Relaxed surfaces of LiNaZr3HfN6 (P3112)

Miller indices refer to the conventional cell with roughly a = 5.6 Å, c = 15.7 Å. A slab's termination, or an adsorbate's site, needn't be the most stable one. Unless it was free, the lattice is the bulk crystal's, which may come from another functional.

A (2-1-14) slab (15 Hf, 15 Li, 90 N, 15 Na and 45 Zr atoms), relaxed in PBEsol:
180
Lattice="9.6651 0 0 0 19.2734 0 0 0 24.3661" pbc="T T F"
Na 1.008 2.119 7.329
Na 7.454 8.573 7.3
Na 1.016 14.971 7.275
N 5.782 0.438 7.542
N 2.561 6.866 7.534
N 2.851 13.276 7.53
N 2.82 0.416 7.562
N 9.237 6.851 7.59
N 5.83 13.307 7.56
Zr 4.321 1.997 7.741
N 2.767 3.796 7.742
N 5.812 3.758 7.717
Zr 4.298 5.356 7.717
Hf 7.589 5.399 7.725
N 9.278 10.193 7.687
N 5.945 10.407 7.739
Zr 4.275 11.705 7.738
Zr 1.073 11.784 7.704
Hf 7.445 11.876 7.712
N 2.779 16.67 7.735
N 9.122 16.795 7.683
Zr 1.111 18.232 7.687
Zr 7.517 18.209 7.677
N 9.106 0.358 7.788
Li 7.416 2.082 7.769
N 9.099 3.958 7.76
Zr 1.093 5.329 7.766
N 5.898 6.756 7.788
Zr 1.062 8.427 7.754
Li 4.164 8.448 7.81
N 2.637 10.192 7.761
N 9.133 13.177 7.767
Zr 4.312 14.808 7.767
Li 7.465 14.951 7.76
N 5.832 16.643 7.758
Hf 4.303 18.186 7.825
N 1.022 18.112 9.738
N 4.288 2.228 9.833
Zr 9.109 3.705 9.846
N 4.399 5.253 9.799
N 7.459 5.269 9.755
N 1.064 8.662 9.836
Zr 5.925 10.139 9.848
N 1.021 11.7 9.767
N 7.613 11.687 9.755
N 4.277 15.03 9.848
Hf 9.139 16.542 9.771
N 7.606 18.077 9.758
Li 2.644 0.489 9.859
Na 5.939 0.481 9.942
Zr 9.153 0.538 9.861
Hf 2.654 3.645 9.887
Zr 5.922 3.695 9.903
N 1.098 5.149 9.908
Li 9.105 6.929 9.908
Zr 5.904 6.964 9.863
Hf 2.692 10.134 9.901
Zr 9.082 10.092 9.872
N 4.249 11.584 9.885
Li 2.703 13.317 9.875
Zr 9.171 13.369 9.882
Zr 2.629 16.5 9.875
Zr 5.984 16.524 9.889
N 4.274 18.033 9.935
N 1.009 2.119 10.03
N 7.624 2.169 10.028
Na 2.702 6.896 9.959
N 4.393 8.57 10.005
N 7.442 8.594 10.039
Na 5.917 13.325 9.97
N 0.99 15.025 10.016
N 7.623 15.043 9.993
N 2.62 3.631 12.021
N 2.787 10.066 12.049
N 2.797 16.465 12.049
N 5.798 16.495 12.037
N 9.256 3.668 12.144
N 5.822 10.119 12.086
N 9.109 13.475 12.116
Zr 4.312 18.167 12.128
N 9.111 0.652 12.214
Zr 1.071 2.089 12.187
Zr 4.289 2.105 12.185
Hf 7.512 2.075 12.19
N 5.902 3.526 12.152
Zr 1.023 5.31 12.183
Li 4.269 5.31 12.183
Na 7.516 5.31 12.183
N 9.256 6.951 12.222
N 5.902 7.093 12.214
Zr 1.071 8.53 12.179
Zr 4.289 8.514 12.181
Hf 7.512 8.544 12.176
N 9.111 9.967 12.152
Na 1.064 11.741 12.188
Zr 4.312 11.725 12.238
Li 7.541 11.743 12.184
Zr 1.078 14.946 12.183
Hf 4.288 14.946 12.183
Zr 7.558 14.946 12.183
Li 7.541 18.149 12.182
Na 1.064 18.152 12.178
N 5.822 0.5 12.28
N 2.787 0.553 12.317
N 2.62 6.988 12.345
N 2.797 13.428 12.317
N 5.798 13.397 12.33
N 9.109 16.417 12.25
N 7.442 2.025 14.327
N 1.009 8.5 14.336
N 7.624 8.45 14.338
N 4.393 2.049 14.361
Na 2.702 3.723 14.407
Na 5.939 10.138 14.424
N 4.274 11.859 14.431
N 7.623 14.85 14.373
N 0.99 14.867 14.35
Na 5.917 16.568 14.396
Hf 2.692 0.485 14.465
Zr 5.925 0.48 14.518
Zr 9.082 0.527 14.494
N 1.064 1.957 14.53
Zr 5.904 3.655 14.503
Li 9.105 3.69 14.458
N 1.098 5.47 14.458
Zr 5.922 6.924 14.463
Zr 9.109 6.914 14.52
Hf 2.654 6.974 14.479
N 4.288 8.391 14.533
Li 2.644 10.13 14.507
Zr 9.153 10.081 14.505
Zr 2.629 13.392 14.491
Zr 5.984 13.369 14.477
N 4.277 14.863 14.518
Zr 9.171 16.524 14.484
Li 2.703 16.575 14.491
N 4.249 18.309 14.481
N 7.459 5.35 14.611
N 4.399 5.366 14.567
N 1.022 11.78 14.628
N 7.606 11.816 14.608
Hf 9.139 13.35 14.595
N 1.021 18.193 14.599
N 7.613 18.205 14.611
Hf 4.303 11.706 16.541
N 5.945 0.212 16.627
N 2.637 0.427 16.605
Zr 1.062 2.192 16.613
Li 4.164 2.171 16.556
N 5.898 3.863 16.578
Hf 7.589 5.22 16.641
Zr 1.093 5.29 16.6
Zr 4.298 5.263 16.649
N 9.099 6.661 16.606
N 2.767 6.823 16.625
N 5.812 6.861 16.649
Li 7.416 8.537 16.597
Zr 4.321 8.622 16.625
N 9.106 10.261 16.578
N 2.779 13.223 16.631
N 5.832 13.249 16.608
Li 7.465 14.941 16.606
Zr 4.312 15.084 16.599
N 9.133 16.715 16.599
Zr 4.275 18.188 16.628
N 9.278 0.426 16.679
Zr 1.111 11.661 16.679
Zr 7.517 11.684 16.69
N 9.122 13.098 16.683
Hf 7.445 18.016 16.654
Zr 1.073 18.109 16.662
N 2.561 3.753 16.832
N 9.237 3.768 16.777
N 2.82 10.203 16.804
N 5.782 10.181 16.824
N 2.851 16.617 16.836
N 5.83 16.585 16.807
Na 1.008 8.5 17.037
Na 7.454 2.046 17.066
Na 1.016 14.921 17.091

A (2-1-13) slab (15 Hf, 15 Li, 90 N, 15 Na and 45 Zr atoms), relaxed in PBEsol with the first 65 atoms held:
180
Lattice="9.6651 0 0 4.8325 17.8037 0 0 0 27.481" pbc="T T F"
N 4.272 9.927 11.587
Hf 2.688 8.499 11.757
Zr 5.914 8.502 11.751
Zr 9.111 8.482 11.788
N 10.735 7.071 11.919
N 4.405 6.956 12.029
N 7.439 6.984 12.091
Na 2.681 5.311 12.172
Zr 5.869 5.311 12.172
Li 9.109 5.311 12.172
N 7.439 3.637 12.253
N 4.405 3.665 12.315
N 1.07 3.55 12.425
Hf 2.688 2.122 12.588
Zr 5.914 2.119 12.594
Zr 9.111 2.139 12.556
N 4.272 0.695 12.757
N 0.993 0.561 12.893
N 7.624 0.616 12.897
Na 10.741 16.744 12.99
Li 7.527 16.75 12.978
Zr 13.979 16.758 12.965
N 5.803 15.069 13.083
N 12.451 15.05 13.109
N 9.1 15.031 13.259
Hf 4.289 13.557 13.403
Zr 7.503 13.557 13.403
Zr 10.773 13.557 13.403
N 9.1 12.082 13.547
N 5.803 12.045 13.724
N 12.451 12.063 13.697
Zr 4.314 10.356 13.842
Li 7.527 10.363 13.829
Na 10.741 10.369 13.817
N 2.791 8.694 13.909
N 5.826 8.748 13.913
N 9.105 8.615 14.05
Hf 7.521 7.187 14.219
Zr 10.746 7.191 14.213
Zr 4.278 7.171 14.25
N 5.903 5.759 14.382
N 9.237 5.644 14.492
Li 4.276 3.999 14.635
Na 7.514 3.999 14.635
Zr 10.702 3.999 14.635
N 2.607 5.672 14.554
N 2.607 2.326 14.715
N 9.237 2.353 14.777
N 5.903 2.238 14.887
Zr 4.278 0.827 15.019
Zr 1.081 0.807 15.056
Hf 7.521 0.81 15.05
N 13.937 17.187 15.219
Zr 9.147 15.446 15.427
Li 12.36 15.439 15.441
N 7.624 17.108 15.36
N 10.658 17.053 15.356
N 10.636 13.757 15.546
Na 5.908 15.432 15.453
N 7.619 13.739 15.572
N 4.267 13.719 15.722
Zr 5.941 12.245 15.866
Hf 9.122 12.245 15.866
Zr 12.335 12.245 15.866
N 4.267 10.77 16.01
N 10.703 6.004 7.509
Na 5.828 1.691 7.67
Hf 2.53 4.495 7.688
Zr 9.186 4.55 7.733
N 4.064 3.258 7.929
N 7.801 3.039 7.984
N 1.007 3.127 7.975
Li 2.688 1.546 8.225
N 5.804 17.607 8.201
Zr 9.108 1.4 8.297
N 12.491 17.621 8.269
N 9.111 17.644 8.434
Na 10.667 12.992 8.535
Zr 7.517 16.228 8.526
Zr 10.756 16.269 8.536
N 9.134 14.822 8.727
Hf 13.975 16.18 8.672
N 5.827 14.617 8.828
N 12.46 14.652 8.803
N 5.813 11.326 9.039
N 12.491 11.314 9.039
Li 7.452 12.98 9.033
Zr 4.311 12.887 9.069
N 9.107 11.271 9.272
Zr 10.729 6.744 9.45
Zr 4.302 9.807 9.418
Hf 7.477 9.911 9.4
Zr 10.764 9.964 9.387
N 9.237 8.351 9.55
Na 7.416 6.668 9.554
N 2.619 8.325 9.604
N 5.921 8.474 9.609
N 2.585 4.944 9.688
N 9.183 4.943 9.732
Zr 4.324 3.527 9.928
Li 4.391 6.688 9.917
Hf 7.431 3.457 10.049
N 5.926 4.908 10.103
Zr 1.098 3.444 10.223
N 9.146 1.971 10.33
N 2.766 1.948 10.449
N 5.845 1.878 10.417
Li 7.439 0.224 10.509
Zr 4.333 0.369 10.454
Na 1.124 0.236 10.578
N 7.587 16.344 10.61
N 10.693 16.393 10.588
Hf 9.137 14.865 10.829
N 13.948 16.324 10.799
Zr 12.289 14.822 10.919
Zr 5.986 14.85 10.932
N 4.269 13.344 11.112
N 7.623 13.373 11.245
Zr 9.148 11.731 11.345
Li 12.352 11.675 11.343
N 10.65 13.366 11.267
N 7.616 10.034 11.447
N 10.701 10.072 11.448
Na 5.92 11.675 11.405
Na 5.937 9.056 16.232
N 7.578 10.749 16.189
N 10.696 10.721 16.221
Zr 9.146 9 16.294
Li 2.617 9.081 16.302
N 7.625 7.399 16.378
N 10.676 7.452 16.379
Zr 5.916 5.841 16.649
N 4.294 7.345 16.556
Zr 9.1 5.897 16.727
Hf 2.641 5.952 16.68
N 10.762 4.483 16.891
Na 2.72 2.738 17.009
Li 9.101 2.74 17.035
N 4.398 4.359 16.995
N 7.463 4.356 17.044
N 7.421 0.975 17.24
Zr 5.912 2.554 17.19
N 1.07 1.006 17.296
N 4.418 0.979 17.314
Zr 10.797 17.104 17.395
N 9.131 15.857 17.554
Hf 7.652 17.304 17.558
Zr 13.897 17.316 17.56
Li 7.603 14.009 17.743
N 12.481 15.778 17.706
Zr 4.231 14.079 17.759
N 5.794 12.501 17.999
N 12.49 12.499 18.027
N 9.101 12.307 18.077
N 5.848 15.796 18.108
Hf 4.296 10.851 18.155
Na 10.647 14.105 18.179
Zr 7.527 10.894 18.257
Zr 10.721 10.872 18.258
N 9.105 9.497 18.36
Li 7.442 7.74 18.579
Zr 4.335 7.801 18.596
N 2.802 9.486 18.594
N 5.78 9.455 18.611
N 2.786 6.143 18.837
N 5.807 6.153 18.839
N 9.074 5.977 18.854
Zr 10.746 4.668 19.035
Na 10.677 7.836 19.023
Zr 4.297 4.534 19.052
Hf 7.578 4.529 19.062
N 5.897 3.133 19.235
Zr 1.065 1.633 19.279
Li 3.965 1.618 19.371
N 2.582 3.177 19.411
N 9.227 3.172 19.383
N 7.354 17.795 19.663
N 14.216 17.769 19.722
Na 7.582 1.48 19.867
Zr 5.964 16.465 20.006
